Relaxed surfaces of InNiSc2 (Fm-3m)

Miller indices refer to the conventional cell with roughly a = 6.6 Å. A slab's termination, or an adsorbate's site, needn't be the most stable one. Unless it was free, the lattice is the bulk crystal's, which may come from another functional.

A (110) slab (7 In, 7 Ni and 14 Sc atoms), relaxed in PBEsol with the first 12 atoms held:
28
Lattice="4.7228 0 0 0 6.6791 0 0 0 29.0684" pbc="T T F"
In 0 0 12.173
Sc 2.361 1.67 12.173
Ni 0 3.34 12.173
Sc 2.361 5.009 12.173
Ni 2.361 0 14.534
Sc 0 1.67 14.534
In 2.361 3.34 14.534
Sc 0 5.009 14.534
In 0 0 16.896
Sc 2.361 1.67 16.896
Ni 0 3.34 16.896
Sc 2.361 5.009 16.896
In 0 0 7.225
Sc 2.361 1.74 7.368
Sc 2.361 4.939 7.368
Ni 0 3.34 7.891
Ni 2.361 0 9.191
Sc 0 1.615 9.735
Sc 0 5.064 9.735
In 2.361 3.34 9.762
Sc 0 1.615 19.334
In 2.361 3.34 19.306
Sc 0 5.064 19.334
Ni 2.361 0 19.877
Ni 0 3.34 21.177
Sc 2.361 1.74 21.701
Sc 2.361 4.939 21.701
In 0 0 21.843

A (331) slab (14 In, 14 Ni and 28 Sc atoms), relaxed in PBEsol with the first 22 atoms held:
56
Lattice="4.7228 0 0 0 20.5863 0 0 0 25.626" pbc="T T F"
Sc 2.361 9.21 10.898
Sc 0 19.503 10.898
In 0 7.584 11.281
In 2.361 17.878 11.281
Sc 2.361 5.959 11.664
Sc 0 16.252 11.664
Ni 0 4.334 12.047
Ni 2.361 14.627 12.047
Sc 2.361 2.709 12.43
Sc 0 13.002 12.43
In 0 1.083 12.813
In 2.361 11.377 12.813
Sc 0 9.751 13.196
Sc 2.361 20.045 13.196
Ni 2.361 8.126 13.579
Ni 0 18.419 13.579
Sc 0 6.501 13.962
Sc 2.361 16.794 13.962
In 2.361 4.876 14.345
In 0 15.169 14.345
Sc 0 3.25 14.728
Sc 2.361 13.544 14.728
In 0 0.084 7.989
In 2.361 9.558 7.957
Ni 0 3.185 8.086
In 2.361 4.697 8.062
Sc 2.361 1.777 8.247
Sc 0 7.858 8.334
Sc 0 11.157 8.482
Sc 2.361 19.001 8.653
Ni 2.361 7.026 9.388
In 0 14.061 9.419
Sc 2.361 15.76 9.38
Ni 0 17.416 9.471
Sc 0 5.144 9.677
Sc 0 2.201 10.226
Sc 2.361 12.479 10.192
Ni 2.361 0.305 10.602
Ni 0 10.943 10.938
Ni 0 11.81 14.688
Ni 2.361 1.862 15.024
Sc 2.361 10.274 15.434
Sc 0 20.552 15.4
Sc 0 17.609 15.949
Ni 0 5.337 16.155
Sc 2.361 6.994 16.246
In 0 8.692 16.207
Ni 2.361 15.727 16.238
Sc 2.361 3.752 16.973
Sc 0 11.596 17.144
Sc 0 14.895 17.292
Sc 2.361 0.39 17.379
Ni 0 19.568 17.54
In 0 2.083 17.637
In 2.361 18.057 17.564
In 2.361 13.195 17.669

A (311) slab (14 In, 14 Ni and 28 Sc atoms), relaxed in PBEsol with the first 22 atoms held:
56
Lattice="8.1802 0 0 2.7267 9.0435 0 0 0 28.9967" pbc="T T F"
Sc 8.18 2.466 11.981
Sc 9.544 6.988 11.981
In 5.453 3.289 12.485
In 6.817 7.81 12.485
Sc 2.727 4.111 12.988
Sc 4.09 8.632 12.988
Ni 6.817 0.411 13.491
Ni 8.18 4.933 13.491
Sc 4.09 1.233 13.995
Sc 5.453 5.755 13.995
In 1.363 2.055 14.498
In 2.727 6.577 14.498
Sc 6.817 2.877 15.002
Sc 8.18 7.399 15.002
Ni 4.09 3.7 15.505
Ni 5.453 8.221 15.505
Sc 0 0 16.009
Sc 1.363 4.522 16.009
In 5.453 0.822 16.512
In 6.817 5.344 16.512
Sc 2.727 1.644 17.016
Sc 4.09 6.166 17.016
In 3.45 1.935 7.419
In 5.61 4.041 7.966
Sc 8.286 5.797 7.973
Ni 2.345 4.226 8.136
Sc 5.906 0.569 8.273
Sc 8.778 2.499 8.5
Sc 3.265 6.284 9.266
Ni 8.197 7.509 9.837
Sc 5.725 8.76 9.788
Ni 6.706 2.642 9.925
In 8.181 0.026 10.109
Sc 3.64 3.214 10.093
In 9.176 4.667 10.437
Sc 6.34 5.475 10.623
Sc 5.531 0.798 11.179
Ni 4.013 6.1 11.81
Ni 2.836 1.475 11.875
Ni 8.071 2.636 17.122
Ni 9.62 7.054 17.187
Sc 5.375 3.313 17.818
Sc 7.294 7.679 18.374
In 4.458 8.487 18.56
Sc 7.267 0.896 18.904
In 2.725 4.085 18.888
Ni 4.201 1.468 19.071
Sc 7.909 4.394 19.209
Ni 5.437 5.645 19.16
Sc 2.188 6.87 19.73
Sc 2.129 1.612 20.496
Sc 5.001 3.542 20.724
Ni 3.108 8.928 20.861
In 5.297 0.07 21.031
Sc 5.348 7.357 21.023
In 7.457 2.176 21.577

A (111) slab (8 In, 8 Ni and 16 Sc atoms), relaxed in PBEsol with the first 14 atoms held:
32
Lattice="4.7228 0 0 0 8.1802 0 0 0 30.3246" pbc="T T F"
Sc 0 0 12.27
Sc 2.361 4.09 12.27
In 0 2.727 13.234
In 2.361 6.817 13.234
Sc 2.361 1.363 14.198
Sc 0 5.453 14.198
Ni 0 0 15.162
Ni 2.361 4.09 15.162
Sc 0 2.727 16.126
Sc 2.361 6.817 16.126
In 2.361 1.363 17.09
In 0 5.453 17.09
Sc 0 0 18.054
Sc 2.361 4.09 18.054
Ni 0 2.721 8.168
Sc 2.361 1.208 8.422
Sc 0 5.408 8.576
In 2.361 3.953 8.788
In 0 0.015 9.346
Sc 0 2.751 10.398
Sc 2.361 6.605 10.369
Ni 2.361 0.938 11.103
Ni 0 5.498 11.599
Ni 2.361 6.772 18.725
Ni 0 3.152 19.221
Sc 2.361 1.339 19.926
Sc 0 5.665 19.955
In 2.361 4.075 20.979
In 0 0.137 21.537
Sc 2.361 6.862 21.748
Sc 0 2.882 21.902
Ni 2.361 1.369 22.157

A (111) slab (12 In, 12 Ni and 24 Sc atoms), relaxed in PBEsol with the first 18 atoms held:
48
Lattice="8.1802 0 0 -4.0901 7.0842 0 0 0 29.3606" pbc="T T F"
Sc 2.727 0 12.27
Sc -1.363 2.361 12.27
Sc 2.727 4.723 12.27
Ni 0 0 13.234
Ni 4.09 2.361 13.234
Ni 0 4.723 13.234
Sc 5.453 0 14.198
Sc 1.363 2.361 14.198
Sc -2.727 4.723 14.198
In 2.727 0 15.162
In -1.363 2.361 15.162
In 2.727 4.723 15.162
Sc 0 0 16.126
Sc 4.09 2.361 16.126
Sc 0 4.723 16.126
Ni 5.453 0 17.09
Ni 1.363 2.361 17.09
Ni -2.727 4.723 17.09
In 3.527 3.232 7.377
In 1.036 4.772 7.378
In 3.616 6.16 7.379
Sc 5.245 0.59 8.269
Sc 0.957 1.884 8.27
Sc -2.111 4.607 8.268
Ni -1.363 2.361 9.738
Ni 2.726 4.721 9.733
Ni 2.726 0.001 9.766
Sc 4.021 2.458 10.237
Sc 0.119 4.734 10.237
Sc 4.04 6.976 10.238
In 5.43 0.053 11.16
In 1.33 2.314 11.16
In -2.669 4.717 11.159
Sc 2.695 0.046 18.039
Sc -1.308 2.368 18.04
Sc 2.705 4.675 18.041
In 4.237 2.354 19.145
In -0.068 4.855 19.145
In 4.012 6.964 19.145
Sc 1.364 2.364 19.736
Sc 5.455 0.001 20.44
Sc -2.728 4.724 20.421
Ni 2.634 0.174 20.639
Ni -1.168 2.359 20.639
Ni 2.625 4.558 20.641
Sc 0.324 0.546 21.91
Sc 3.462 2.37 21.909
Sc 0.307 4.176 21.909
